Relaxed point defects in KBaHfWO6 (F-43m)

Each is one defect in a periodic cell, named by the atoms that it adds and removes. Nearby atoms may have rearranged, and its site needn't be the most stable one. Unless it was free, the lattice is the bulk crystal's, which may come from another functional.

One O vacancy (Ba6Hf6K6O35W6, net moment 0.1 μB), relaxed in r2SCAN:
59
Lattice="4.0596 8.1193 4.0596 -8.1193 4.0596 4.0596 4.0596 -8.1193 4.0596" pbc="T T T"
Ba 2.032 -2.022 2.041
O 0.037 0.014 1.993
Ba -2.016 2.002 2.012
K 2.044 2.05 2.059
O 1.969 -4.088 4.08
Hf 4.067 -4.044 4.07
O 0.011 -2.095 4.068
O 4.062 -1.972 4.061
W -4.061 0.002 4.063
O -2.102 0.018 4.054
Hf 0.003 0.001 4.056
O 2.1 0.006 4.078
W 4.058 0.005 4.062
O -4.084 1.976 4.063
O 0.009 2.101 4.068
W -8.036 4.064 4.063
Hf -4.011 4.055 4.059
O -1.982 4.056 4.061
W 0.017 4.062 4.063
O 1.984 4.084 4.068
O -0.019 6.017 4.057
O -0.022 -4.064 6.035
O -4.056 -0.005 6.027
O 4.049 0 6.018
O 0.001 4.062 6.025
O -4.056 8.123 6.028
Ba -2.028 -2.036 6.082
K 2.032 -2.029 6.089
Ba 6.103 -2 6.11
K -2.025 2.028 6.095
Ba 2.031 2.031 6.093
K 6.102 2.012 6.106
O -4.083 4.065 6.146
Ba -2.024 6.091 6.094
K 2.042 6.109 6.08
O 4.066 -4.064 6.155
O -0.004 0 6.161
O 4.076 4.066 6.159
O -0.017 8.122 6.165
O -3.988 -2.122 8.138
O -0.029 -1.975 8.127
O -1.964 0.01 8.125
W -0.006 -0.002 8.123
O 1.944 -0.016 8.116
Hf 4.07 -0.001 8.119
O 6.093 -0.012 8.117
O 0 1.961 8.116
O 4.045 2.096 8.12
O -2.099 4.062 8.112
Hf 0.004 4.062 8.125
O 2.103 4.063 8.1
W 4.06 4.056 8.121
O -4.055 6.036 8.122
O 0.006 6.157 8.116
Hf -4.049 8.116 8.125
O -1.959 8.109 8.126
O -3.99 10.242 8.111
K 2.038 2.015 10.126
O 0.035 4.054 10.19
